Relaxed crystal structures

Sr3RuO5 (P4/mmm), relaxed in r2SCAN:
{"group": "P4/mmm", "cell": {"a": 3.845, "c": 8.934}, "sites": [["Ru", "1a", 0, 0, 0], ["Sr", "2h", 0.5, 0.5, 0.2128], ["Sr", "1b", 0, 0, 0.5], ["O", "2f", 0, 0.5, 0], ["O", "2g", 0, 0, 0.2304], ["O", "1d", 0.5, 0.5, 0.5]]}

Sr3RuO5 (P4/mbm), relaxed in r2SCAN:
{"group": "P4/mbm", "cell": {"a": 5.399, "c": 9.04}, "sites": [["Ru", "2a", 0, 0, 0], ["Sr", "4f", 0, 0.5, 0.2168], ["Sr", "2b", 0, 0, 0.5], ["O", "4g", 0.2056, 0.7056, 0], ["O", "4e", 0, 0, 0.2298], ["O", "2c", 0, 0.5, 0.5]]}

Sr5Ru2O9 (I4/mmm), relaxed in r2SCAN:
{"group": "I4/mmm", "cell": {"a": 3.868, "c": 30.548}, "sites": [["Sr", "2a", 0, 0, 0], ["Sr", "4e", 0, 0, 0.4162], ["Sr", "4e", 0, 0, 0.2932], ["Ru", "4e", 0, 0, 0.1459], ["O", "2b", 0, 0, 0.5], ["O", "4e", 0, 0, 0.0787], ["O", "4e", 0, 0, 0.2133], ["O", "8g", 0, 0.5, 0.1456]]}

Sr5Ru2O9 (I4/mmm), no spin, relaxed in r2SCAN:
{"group": "I4/mmm", "cell": {"a": 3.834, "c": 30.746}, "sites": [["Sr", "2a", 0, 0, 0], ["Sr", "4e", 0, 0, 0.2928], ["Sr", "4e", 0, 0, 0.4166], ["Ru", "4e", 0, 0, 0.1458], ["O", "2b", 0, 0, 0.5], ["O", "4e", 0, 0, 0.0784], ["O", "4e", 0, 0, 0.2134], ["O", "8g", 0, 0.5, 0.1455]]}

GeRu3O8 (Pmmm), relaxed in SCAN:
{"group": "Pmmm", "cell": {"a": 6.317, "b": 6.36, "c": 3.069}, "sites": [["Ge", "1a", 0, 0, 0], ["Ru", "1f", 0.5, 0.5, 0], ["Ru", "1d", 0.5, 0, 0.5], ["Ru", "1g", 0, 0.5, 0.5], ["O", "2i", 0.2994, 0, 0], ["O", "2k", 0.1943, 0.5, 0], ["O", "2p", 0.5, 0.3044, 0.5], ["O", "2n", 0, 0.1884, 0.5]]}

Sr7Ru3O13 (P4/mmm), relaxed in r2SCAN:
{"group": "P4/mmm", "cell": {"a": 3.877, "c": 21.599}, "sites": [["Ru", "1a", 0, 0, 0], ["Ru", "2h", 0.5, 0.5, 0.294], ["Sr", "2h", 0.5, 0.5, 0.086], ["Sr", "2g", 0, 0, 0.2083], ["Sr", "2g", 0, 0, 0.3815], ["Sr", "1d", 0.5, 0.5, 0.5], ["O", "2f", 0, 0.5, 0], ["O", "2g", 0, 0, 0.0952], ["O", "2h", 0.5, 0.5, 0.1989], ["O", "4i", 0, 0.5, 0.2944], ["O", "2h", 0.5, 0.5, 0.3888], ["O", "1b", 0, 0, 0.5]]}

Sr7Ru3O13 (Pbam), relaxed in r2SCAN:
{"group": "Pbam", "cell": {"a": 5.44, "b": 5.44, "c": 21.914}, "sites": [["Ru", "2a", 0, 0, 0], ["Ru", "4f", 0, 0.5, 0.2948], ["Sr", "4f", 0, 0.5, 0.0877], ["Sr", "4e", 0, 0, 0.2072], ["Sr", "4e", 0, 0, 0.3834], ["Sr", "2d", 0, 0.5, 0.5], ["O", "4g", 0.2876, 0.2125, 0], ["O", "4e", 0, 0, 0.0946], ["O", "4f", 0, 0.5, 0.2003], ["O", "8i", 0.2885, 0.2884, 0.2951], ["O", "4f", 0, 0.5, 0.3892], ["O", "2b", 0, 0, 0.5]]}
